Relaxed structures from a DFT study of one Ga atom on free-standing monolayer 1T-HfSe2 with one Se vacancy in the upper face

They can include metastable forms and reference structures, such as a clean host or a free molecule. Learned potentials proposed many of the starting structures, and made any amorphous part.

A slab (GaHf16Se31, net moment 1 μB), relaxed in r2SCAN+rVV10:
48
Lattice="15.019 0 0 -7.5095 13.0068 0 0 0 17" pbc="T T F"
Se -5.628 11.895 6.627
Se -0.048 2.123 6.703
Se 3.882 2.235 6.651
Se 11.095 2.241 6.694
Se 7.494 8.493 6.654
Se -3.784 8.614 6.739
Se -1.864 11.94 6.739
Se 5.627 11.949 6.707
Se 7.497 2.19 6.824
Se -1.939 5.4 6.779
Se 1.884 5.401 6.766
Se 5.623 5.402 6.84
Se 9.342 5.385 6.824
Se 3.754 8.639 6.765
Se -0.014 8.655 6.75
Se 1.843 11.95 6.78
Hf 2.02 1.155 7.978
Hf 7.5 10.643 7.983
Hf 12.899 1.198 8.075
Hf -3.739 10.805 8.213
Hf 5.655 1.071 8.348
Hf -0.022 4.343 8.275
Hf 9.389 7.537 8.349
Hf -1.886 7.581 8.318
Hf 1.846 7.58 8.318
Hf -0.018 10.814 8.317
Hf 3.715 10.817 8.276
Hf 9.296 1.061 8.406
Hf 3.746 4.357 8.383
Hf 11.221 4.388 8.405
Hf 5.587 7.548 8.384
Hf 7.486 4.326 8.47
Se 11.353 0.007 9.826
Se 1.812 3.09 9.777
Se 13.159 3.135 9.826
Se -1.928 9.76 9.849
Se 5.716 9.855 9.779
Se 9.309 9.863 9.818
Se -3.907 12.985 9.817
Se 5.578 3.208 9.95
Se -3.757 6.522 9.95
Se -0.015 6.459 9.878
Se 3.726 6.494 9.946
Se 1.886 9.754 9.877
Se -0.039 12.962 9.95
Se 9.38 3.232 9.96
Se 7.499 6.536 9.952
Ga -6.606 12.466 10.373

A slab (GaHf16Se31, net moment 1 μB), relaxed in r2SCAN+rVV10:
48
Lattice="15.019 0 0 -7.5095 13.0068 0 0 0 17" pbc="T T F"
Se 3.923 2.294 6.021
Se 11.091 2.294 6.022
Se 7.507 8.511 5.999
Se -0.002 2.122 6.222
Se 7.507 2.2 6.196
Se 5.653 5.434 6.167
Se 9.361 5.434 6.166
Se -1.891 5.462 6.163
Se 1.886 5.462 6.162
Se -3.752 8.703 6.168
Se -0.002 8.714 6.157
Se 3.749 8.704 6.168
Se -5.69 11.989 6.226
Se -1.848 11.975 6.163
Se 1.844 11.975 6.165
Se 5.686 11.989 6.227
Hf 7.508 10.536 7.432
Hf 2.165 1.304 7.466
Hf 12.85 1.304 7.468
Hf -0.002 4.391 7.702
Hf 5.563 7.543 7.715
Hf 9.452 7.543 7.715
Hf -1.863 7.621 7.716
Hf 1.859 7.622 7.716
Hf -3.68 10.894 7.671
Hf 3.675 10.894 7.672
Hf 5.701 1.123 7.799
Hf 9.313 1.123 7.8
Hf 7.507 4.323 7.772
Hf 3.784 4.442 7.762
Hf 11.23 4.442 7.762
Hf -0.002 10.862 7.755
Se 3.676 0.068 9.213
Se 11.339 0.067 9.214
Se 1.874 3.217 9.221
Se 13.141 3.217 9.223
Se 5.699 9.849 9.222
Se 9.317 9.849 9.222
Se 5.63 3.301 9.333
Se 9.385 3.301 9.333
Se -0.002 6.525 9.284
Se 7.508 6.544 9.31
Se -1.908 9.804 9.3
Se 1.904 9.804 9.301
Se 7.507 0.034 9.39
Se -3.76 6.568 9.359
Se 3.756 6.567 9.358
Ga 7.508 8.708 11.001

A slab (GaHf16Se31, net moment 1 μB), relaxed in r2SCAN+rVV10:
48
Lattice="15.019 0 0 -7.5095 13.0068 0 0 0 17" pbc="T T F"
Se -0.002 2.192 6.587
Se 3.883 2.239 6.639
Se 11.132 2.239 6.64
Se -1.927 5.421 6.734
Se 1.922 5.421 6.735
Se 7.507 8.48 6.683
Se -0.002 8.658 6.729
Se -5.678 11.894 6.702
Se 5.673 11.894 6.702
Se 7.508 2.174 6.811
Se 5.659 5.392 6.824
Se 9.356 5.392 6.824
Se -3.792 8.625 6.756
Se 3.788 8.626 6.756
Se -1.876 11.927 6.759
Se 1.872 11.927 6.759
Hf 2.022 1.157 7.97
Hf 12.992 1.157 7.97
Hf 7.507 10.567 8.059
Hf -0.002 4.341 8.191
Hf 3.774 4.359 8.342
Hf 11.241 4.359 8.342
Hf -1.863 7.574 8.302
Hf 1.859 7.575 8.302
Hf -3.741 10.796 8.268
Hf -0.002 10.809 8.293
Hf 3.736 10.796 8.269
Hf 5.668 1.06 8.36
Hf 9.347 1.06 8.36
Hf 5.59 7.518 8.404
Hf 9.425 7.518 8.404
Hf 7.507 4.323 8.463
Se 3.598 0.02 9.77
Se 11.417 0.02 9.771
Se 1.8 3.119 9.797
Se 13.215 3.119 9.797
Se -0.002 6.441 9.847
Se 5.704 9.816 9.815
Se 9.311 9.816 9.814
Se 5.585 3.21 9.927
Se 9.429 3.21 9.928
Se -3.712 6.468 9.939
Se 3.707 6.468 9.939
Se -1.901 9.753 9.856
Se 1.896 9.753 9.856
Se -0.002 12.966 9.922
Se 7.507 6.496 9.978
Ga -0.001 1.072 10.413

A slab (GaHf16Se31, net moment 1 μB), relaxed in r2SCAN+rVV10:
48
Lattice="15.019 0 0 -7.5095 13.0068 0 0 0 17" pbc="T T F"
Ga 7.518 10.998 6.001
Se 3.912 2.26 7.627
Se 11.104 2.26 7.625
Se -1.898 5.433 7.742
Se 1.896 5.435 7.745
Se 7.507 8.593 7.738
Se -0.002 2.089 7.792
Se 7.508 2.183 7.815
Se 5.662 5.441 7.803
Se 9.355 5.441 7.81
Se -3.783 8.672 7.814
Se -0.001 8.67 7.752
Se 3.778 8.672 7.815
Se -1.895 11.921 7.804
Se 1.893 11.918 7.8
Se -5.77 11.909 7.981
Se 5.762 11.907 7.979
Hf 2.149 1.31 9.092
Hf 12.864 1.305 9.087
Hf 0 4.37 9.27
Hf -1.86 7.576 9.316
Hf 1.858 7.576 9.32
Hf 0 10.832 9.322
Hf 5.699 1.089 9.391
Hf 9.314 1.087 9.392
Hf 7.506 4.344 9.429
Hf 3.793 4.425 9.36
Hf 11.225 4.423 9.361
Hf 5.554 7.512 9.438
Hf 9.459 7.514 9.438
Hf 7.502 10.443 9.421
Hf -3.684 10.79 9.392
Hf 3.686 10.79 9.395
Se 3.661 0.049 10.815
Se 11.352 0.052 10.818
Se 1.858 3.202 10.826
Se 13.154 3.2 10.82
Se 5.61 3.259 10.934
Se 9.404 3.259 10.936
Se -0.004 6.475 10.877
Se 7.507 6.506 10.948
Se -1.855 9.742 10.934
Se 1.848 9.743 10.931
Se -3.711 6.504 10.999
Se 3.701 6.505 10.999
Se -5.602 9.758 10.989
Se 5.595 9.758 10.999
Se -0.003 13.001 10.975

A slab (GaHf16Se31, net moment 1 μB), relaxed in r2SCAN+rVV10:
48
Lattice="15.019 0 0 -7.5095 13.0068 0 0 0 17" pbc="T T F"
Ga 5.485 9.822 6.018
Se 3.919 2.27 7.626
Se 11.098 2.259 7.607
Se 7.483 8.516 7.606
Se -0.005 2.078 7.814
Se 7.504 2.192 7.79
Se -1.893 5.43 7.759
Se 1.887 5.438 7.77
Se 5.644 5.425 7.807
Se 9.353 5.424 7.772
Se -3.769 8.667 7.768
Se 0.002 8.669 7.762
Se 3.745 8.66 7.782
Se -1.872 11.93 7.774
Se 1.877 11.925 7.791
Se 5.706 11.922 7.821
Se -5.711 11.954 7.857
Hf 2.178 1.256 9.074
Hf 12.847 1.292 9.077
Hf 7.553 10.486 9.146
Hf -0.012 4.351 9.284
Hf 11.215 4.416 9.342
Hf -1.889 7.596 9.311
Hf -3.735 10.827 9.33
Hf -0.017 10.832 9.327
Hf 5.714 1.079 9.379
Hf 9.308 1.092 9.367
Hf 7.51 4.341 9.415
Hf 3.781 4.415 9.382
Hf 5.601 7.515 9.408
Hf 9.463 7.505 9.389
Hf 1.811 7.564 9.371
Hf 3.701 10.839 9.368
Se 3.687 0.045 10.829
Se 11.357 0.047 10.825
Se 1.865 3.176 10.807
Se 13.139 3.187 10.818
Se 5.693 9.801 10.833
Se 5.626 3.254 10.932
Se 9.403 3.252 10.912
Se -0.023 6.468 10.902
Se 7.52 6.513 10.937
Se -1.886 9.756 10.892
Se 1.884 9.755 10.919
Se 9.352 9.776 10.87
Se -3.724 6.501 10.976
Se 3.742 6.517 10.982
Se 0.012 12.995 10.971

A slab (GaHf16Se31, net moment 1 μB), relaxed in r2SCAN+rVV10:
48
Lattice="15.019 0 0 -7.5095 13.0068 0 0 0 17" pbc="T T F"
Ga -7.489 12.993 6.001
Se 3.911 2.258 7.662
Se 11.103 2.26 7.653
Se 7.512 8.489 7.657
Se 7.508 2.19 7.828
Se -1.886 5.415 7.78
Se 1.889 5.418 7.793
Se 5.654 5.405 7.812
Se 9.367 5.408 7.828
Se -3.768 8.666 7.798
Se 0.004 8.671 7.757
Se 3.763 8.665 7.79
Se -1.879 11.938 7.8
Se 1.877 11.932 7.78
Se -0.003 2.085 7.862
Se -5.715 11.971 7.876
Se 5.703 11.967 7.864
Hf 12.82 1.269 9.136
Hf 7.494 10.468 9.148
Hf 2.188 1.282 9.153
Hf -1.873 7.586 9.317
Hf 1.873 7.591 9.319
Hf 0.005 10.837 9.317
Hf 5.716 1.084 9.411
Hf 9.299 1.076 9.406
Hf 0 4.422 9.359
Hf 3.796 4.42 9.402
Hf 11.228 4.415 9.405
Hf 5.579 7.509 9.399
Hf 9.43 7.514 9.409
Hf -3.668 10.79 9.367
Hf 3.682 10.796 9.36
Hf 7.511 4.335 9.454
Se 11.327 0.021 10.85
Se 13.155 3.186 10.848
Se 9.335 9.808 10.846
Se 3.681 0.017 10.85
Se 1.85 3.194 10.866
Se -0.006 6.513 10.915
Se -1.874 9.752 10.931
Se 1.866 9.754 10.914
Se 5.671 9.807 10.864
Se 9.394 3.248 10.966
Se 5.617 3.25 10.957
Se -3.737 6.52 10.998
Se 3.72 6.524 10.996
Se 7.503 6.517 10.958
Se -0.007 12.982 10.999

A slab (GaHf16Se31, net moment 1 μB), relaxed in r2SCAN+rVV10:
48
Lattice="15.019 0 0 -7.5095 13.0068 0 0 0 17" pbc="T T F"
Se -0.002 2.205 6.628
Se 3.896 2.263 6.655
Se 11.119 2.263 6.655
Se -1.922 5.442 6.741
Se 1.918 5.442 6.741
Se 7.507 8.507 6.698
Se -5.676 11.922 6.707
Se 5.671 11.922 6.707
Se 7.507 2.187 6.845
Se 5.663 5.416 6.828
Se 9.351 5.416 6.828
Se -3.785 8.647 6.784
Se 3.78 8.647 6.784
Se -0.002 8.685 6.754
Se -1.872 11.956 6.769
Se 1.867 11.956 6.769
Hf 2.029 1.192 7.982
Hf 12.986 1.192 7.982
Hf 7.507 10.591 8.079
Hf -0.002 4.385 8.214
Hf -1.869 7.603 8.32
Hf 1.865 7.603 8.32
Hf -3.739 10.835 8.279
Hf -0.002 10.835 8.321
Hf 3.735 10.835 8.279
Hf 5.665 1.085 8.387
Hf 9.35 1.085 8.387
Hf 3.774 4.382 8.35
Hf 11.241 4.382 8.35
Hf 5.586 7.541 8.411
Hf 9.429 7.541 8.411
Hf 7.507 4.339 8.475
Se 3.6 0.043 9.78
Se 11.415 0.043 9.78
Se -1.804 3.149 9.819
Se 1.8 3.15 9.819
Se 5.702 9.848 9.83
Se 9.313 9.848 9.83
Se 7.507 -0.001 9.949
Se -0.002 6.477 9.85
Se -1.905 9.784 9.881
Se 1.9 9.784 9.881
Se 5.585 3.246 9.955
Se 9.43 3.246 9.955
Se -3.719 6.511 9.953
Se 3.715 6.511 9.953
Se 7.507 6.526 9.965
Ga -0.002 1.071 10.372

A slab (GaHf16Se31, net moment 1 μB), relaxed in r2SCAN+rVV10:
48
Lattice="15.019 0 0 -7.5095 13.0068 0 0 0 17" pbc="T T F"
Se 11.112 2.232 6.638
Se 7.487 8.511 6.638
Se 5.586 11.898 6.588
Se 0.021 2.134 6.703
Se 3.895 2.251 6.68
Se 3.752 8.617 6.734
Se -0.015 8.665 6.729
Se -5.653 11.962 6.703
Se 1.827 11.952 6.734
Se 7.495 2.196 6.822
Se -1.908 5.408 6.758
Se 1.909 5.4 6.756
Se 5.647 5.396 6.823
Se 9.356 5.404 6.811
Se -3.783 8.654 6.758
Se -1.881 11.963 6.755
Hf 12.979 1.163 7.972
Hf 7.495 10.662 7.972
Hf 2.088 1.208 8.057
Hf 3.725 10.824 8.19
Hf 9.334 1.079 8.342
Hf 0.003 4.358 8.269
Hf 5.599 7.547 8.342
Hf -1.878 7.59 8.292
Hf 1.855 7.594 8.301
Hf -3.736 10.834 8.269
Hf -0.007 10.82 8.301
Hf 5.687 1.072 8.401
Hf 3.77 4.393 8.401
Hf 11.24 4.369 8.359
Hf 9.401 7.554 8.359
Hf 7.496 4.33 8.462
Se 3.642 0.023 9.814
Se 1.839 3.146 9.814
Se 13.177 3.098 9.771
Se 1.907 9.775 9.845
Se 5.685 9.875 9.798
Se 9.269 9.866 9.771
Se 3.883 12.996 9.798
Se 9.421 3.223 9.928
Se -3.744 6.512 9.922
Se -0.012 6.475 9.856
Se 3.738 6.547 9.937
Se 7.5 6.551 9.928
Se -1.91 9.763 9.856
Se 0.028 12.973 9.936
Se 5.614 3.244 9.976
Ga 6.548 12.453 10.412
